Relaxed point defects in BeZnTe2 (P-4m2)

Each is one defect in a periodic cell, named by the atoms that it adds and removes. Nearby atoms may have rearranged, and its site needn't be the most stable one. Unless it was free, the lattice is the bulk crystal's, which may come from another functional.

One interstitial H atom (Be8HTe16Zn8, net moment 1 μB), relaxed in r2SCAN+rVV10 with the lattice free:
33
Lattice="-8.3532 0 -5.8585 -0.0341 8.2654 5.9059 0.034 8.2655 -5.9059" pbc="T T T"
Be -8.308 8.248 -11.744
Te -6.252 4.107 -7.215
Te -6.237 8.231 -7.203
Te -2.034 8.247 -7.231
H -7.582 12.372 -6.623
Be -4.206 4.107 -5.882
Be -4.121 8.256 -5.898
Be -8.287 4.106 -5.834
Be -8.343 8.231 -5.838
Te -4.113 6.206 -4.553
Te -8.336 2.047 -4.458
Te -8.336 6.166 -4.458
Te -4.139 10.305 -4.511
Zn -6.191 1.949 -2.98
Zn -6.191 6.264 -2.98
Zn -2.049 6.185 -2.928
Zn -6.245 10.312 -2.922
Zn -2.056 10.297 -2.921
Zn -6.245 14.432 -2.922
Zn -2.056 14.447 -2.921
Te -5.76 4.106 -1.606
Te -1.971 4.107 -1.329
Te -6.271 8.247 -1.298
Te -2.068 8.231 -1.325
Te -2.217 12.372 -1.335
Be -4.155 8.222 0.008
Be -4.008 4.106 0.051
Be -0.316 12.372 0.155
Te -4.173 6.173 1.395
Te -4.147 10.272 1.353
Te -0.01 10.284 1.395
Te -0.01 14.46 1.395
Zn -2.083 10.294 2.978
